Relaxed structures from a DFT study of gaseous Mo(tBu)Cl5; name: (tert-butyl)pentachloromolybdenum

They can include metastable forms and fragments. An ion may have rearranged or come apart. Learned potentials proposed many of the starting structures.

The neutral form of Mo(tBu)Cl5 (4 C, 5 Cl, 9 H and 1 Mo atoms, singlet), relaxed in ωB97X-D3(BJ):
19
pbc="F F F"
Mo 0.313 -0.487 -1.705
C 1.023 1.013 1.095
C -0.017 0.09 0.479
C -1.285 0.848 0.049
C -0.324 -1.05 1.438
H 2.011 0.533 1.117
H 1.102 1.973 0.574
H 0.727 1.211 2.139
H -1.105 1.706 -0.612
H -1.671 1.261 0.998
H -2.082 0.215 -0.362
H 0.522 -1.748 1.502
H -0.477 -0.619 2.441
H -1.228 -1.606 1.164
Cl 1.434 -1.505 -3.364
Cl 1.303 1.524 -1.891
Cl -1.233 0.279 -3.241
Cl -1.124 -2.166 -1.283
Cl 2.11 -1.471 -0.536

The cation of Mo(tBu)Cl5 (4 C, 5 Cl, 9 H and 1 Mo atoms, charge +1, doublet), relaxed in ωB97X-D3(BJ):
19
pbc="F F F"
Mo 0.183 -0.388 -2.943
C 1.09 1.04 1.239
C 0.037 -0.009 0.931
C -1.29 0.568 0.481
C -0.108 -1.05 2.028
H 2.058 0.58 1.483
H 1.222 1.749 0.411
H 0.749 1.606 2.12
H -1.178 1.266 -0.361
H -1.703 1.139 1.328
H -2.012 -0.218 0.223
H 0.858 -1.51 2.28
H -0.487 -0.537 2.926
H -0.825 -1.836 1.75
Cl 1.744 -1.867 -3.333
Cl 0.885 1.618 -2.431
Cl -0.175 0.065 -5.059
Cl -1.802 -1.189 -2.547
Cl 0.755 -1.028 -0.527

The anion of Mo(tBu)Cl5 (4 C, 5 Cl, 9 H and 1 Mo atoms, charge -1, doublet), relaxed in ωB97X-D3(BJ):
19
pbc="F F F"
Mo -0.458 -0.44 -2.817
C 1.369 0.936 1.564
C 0.331 0.092 0.827
C -0.915 0.905 0.499
C -0.013 -1.184 1.591
H 2.289 0.36 1.747
H 1.626 1.833 0.981
H 0.956 1.253 2.537
H -0.671 1.769 -0.134
H -1.36 1.261 1.444
H -1.657 0.286 -0.024
H 0.894 -1.768 1.81
H -0.498 -0.916 2.545
H -0.701 -1.806 1
Cl 1.37 -1.588 -3.687
Cl -0.057 1.878 -2.879
Cl -1.896 -0.42 -4.661
Cl -1.737 -2.025 -1.613
Cl 1.129 -0.427 -0.73

The neutral form of Mo(tBu)Cl4 (4 C, 4 Cl, 9 H and 1 Mo atoms, doublet), relaxed in ωB97X-D3(BJ):
18
pbc="F F F"
Mo 0.233 0.451 1.699
C 1.037 0.559 -1.238
C 0.014 -0.106 -0.305
C -1.401 0.464 -0.498
C 0.06 -1.625 -0.524
H 2.07 0.335 -0.933
H 0.917 1.647 -1.277
H 0.89 0.15 -2.252
H -1.442 1.555 -0.357
H -2.145 -0.018 0.155
H -1.7 0.258 -1.541
H -0.778 -2.14 -0.04
H 0.998 -2.062 -0.15
H 0.011 -1.815 -1.61
Cl 1.125 2.498 1.166
Cl -1.426 1.549 2.762
Cl -0.684 -1.504 2.477
Cl 2.222 -0.196 2.466

The cation of Mo(tBu)Cl4 (4 C, 4 Cl, 9 H and 1 Mo atoms, charge +1, triplet), relaxed in ωB97X-D3(BJ):
18
pbc="F F F"
Mo 2.673 0.912 -1.497
C -2.168 -0.308 -0.328
C -0.969 -0.327 0.515
C -0.434 0.915 1.078
C -0.358 -1.604 0.877
H -2.208 -1.164 -1.017
H -2.338 0.649 -0.836
H -2.997 -0.465 0.398
H 0.617 0.824 1.386
H -0.616 1.795 0.448
H -1.023 1.048 2.013
H -1.028 -2.466 0.756
H 0.455 -1.704 0.122
H 0.145 -1.579 1.854
Cl 0.643 0.19 -2.156
Cl 4.145 0.769 -3.121
Cl 3.103 -0.441 0.226
Cl 2.356 2.958 -0.717

The anion of Mo(tBu)Cl4 (4 C, 4 Cl, 9 H and 1 Mo atoms, charge -1, triplet), relaxed in ωB97X-D3(BJ):
18
pbc="F F F"
Mo 0.268 0.429 1.748
C 0.843 0.746 -1.296
C -0.014 -0.044 -0.302
C -1.5 0.229 -0.59
C 0.307 -1.541 -0.442
H 1.917 0.593 -1.122
H 0.653 1.827 -1.232
H 0.603 0.408 -2.324
H -1.747 1.294 -0.454
H -2.164 -0.362 0.055
H -1.713 -0.029 -1.646
H -0.329 -2.165 0.2
H 1.359 -1.752 -0.191
H 0.151 -1.844 -1.496
Cl 1.911 2.109 1.29
Cl -1.101 2.087 2.544
Cl -1.35 -1.201 2.462
Cl 1.905 -0.784 2.796
